Relaxed crystal structures

NbAu3 (P4/mmm), relaxed in r2SCAN+rVV10:
{"group": "P4/mmm", "cell": {"a": 2.9, "c": 8.199}, "sites": [["Nb", "1a", 0, 0, 0], ["Au", "1b", 0, 0, 0.5], ["Au", "2h", 0.5, 0.5, 0.2448]]}

NbAu3 (I4/mmm), relaxed in r2SCAN+rVV10:
{"group": "I4/mmm", "cell": {"a": 4.318, "c": 7.366}, "sites": [["Nb", "2a", 0, 0, 0], ["Au", "2b", 0, 0, 0.5], ["Au", "4d", 0, 0.5, 0.25]]}

NbAl3 (Pm-3m), relaxed in r2SCAN+rVV10:
{"group": "Pm-3m", "cell": {"a": 3.967}, "sites": [["Nb", "1a", 0, 0, 0], ["Al", "3c", 0, 0.5, 0.5]]}

NbW3 (Fm-3m), relaxed in r2SCAN+rVV10:
{"group": "Fm-3m", "cell": {"a": 6.374}, "sites": [["Nb", "4a", 0, 0, 0], ["W", "4b", 0.5, 0.5, 0.5], ["W", "8c", 0.25, 0.25, 0.25]]}

NbS3 (P-1), no spin, relaxed in r2SCAN+rVV10:
{"group": "P-1", "cell": {"a": 4.995, "b": 6.755, "c": 9.184, "alpha": 89.93, "beta": 97.2, "gamma": 89.98}, "sites": [["Nb", "2i", 0.2834, 0.1492, 0.6463], ["Nb", "2i", 0.2863, 0.5973, 0.6553], ["S", "2i", 0.76, 0.1339, 0.544], ["S", "2i", 0.7651, 0.6144, 0.5633], ["S", "2i", 0.4756, 0.1229, 0.1873], ["S", "2i", 0.4647, 0.633, 0.1629], ["S", "2i", 0.8779, 0.1236, 0.1857], ["S", "2i", 0.8661, 0.6322, 0.1564]]}

NbMo3 (Fm-3m), relaxed in r2SCAN+rVV10:
{"group": "Fm-3m", "cell": {"a": 6.351}, "sites": [["Nb", "4a", 0, 0, 0], ["Mo", "4b", 0.5, 0.5, 0.5], ["Mo", "8c", 0.25, 0.25, 0.25]]}
